Relaxed crystal structures

Cs4AuSb (I41/amd), relaxed in PBE:
{"group": "I4_1/amd", "origin": 2, "cell": {"a": 8.939, "c": 18.059}, "sites": [["Cs", "16f", 0.2563, 0, 0], ["Au", "4a", 0, 0.75, 0.125], ["Sb", "4b", 0, 0.25, 0.375]]}

Cs4SbF (I41/a), no spin, relaxed in PBE:
{"group": "I4_1/a", "origin": 2, "cell": {"a": 8.304, "c": 19.218}, "sites": [["F", "4a", 0, 0.25, 0.125], ["Sb", "4b", 0, 0.25, 0.625], ["Cs", "16f", 0.1383, 0.9811, 0.2015]]}

Cs6BiSb (P-6), relaxed in PBE:
{"group": "P-6", "cell": {"a": 10.134, "c": 6.189}, "sites": [["Bi", "1c", "1/3", "2/3", 0], ["Sb", "1f", "2/3", "1/3", 0.5], ["Cs", "3j", 0.4077, 0.3119, 0], ["Cs", "3k", 0.595, 0.6823, 0.5]]}

Cs5AuTe2 (Cmcm), relaxed in PBE:
{"group": "Cmcm", "cell": {"a": 7.164, "b": 18.929, "c": 18.359}, "sites": [["Au", "4c", 0, 0.1897, 0.25], ["Te", "8f", 0, 0.1399, 0.5669], ["Cs", "4c", 0, 0.7725, 0.25], ["Cs", "8f", 0, 0.0492, 0.1111], ["Cs", "8f", 0, 0.2944, 0.07]]}

Cs4AgBi (I41/amd), relaxed in PBE:
{"group": "I4_1/amd", "origin": 2, "cell": {"a": 9.215, "c": 18.512}, "sites": [["Cs", "16f", 0.262, 0, 0], ["Ag", "4a", 0, 0.75, 0.125], ["Bi", "4b", 0, 0.25, 0.375]]}

Cs5BiTe (Pm), relaxed in PBE:
{"group": "Pm", "cell": {"a": 8.935, "b": 5.997, "c": 10.292, "beta": 109.12}, "sites": [["Bi", "1a", 0.333, 0, 0.667], ["Te", "1b", 0.6092, 0.5, 0.2364], ["Cs", "1a", 0.392, 0, 0.3029], ["Cs", "1a", 0.685, 0, 0.0356], ["Cs", "1b", 0.6042, 0.5, 0.6226], ["Cs", "1b", 0.2715, 0.5, 0.8932], ["Cs", "1b", 0.0453, 0.5, 0.459]]}
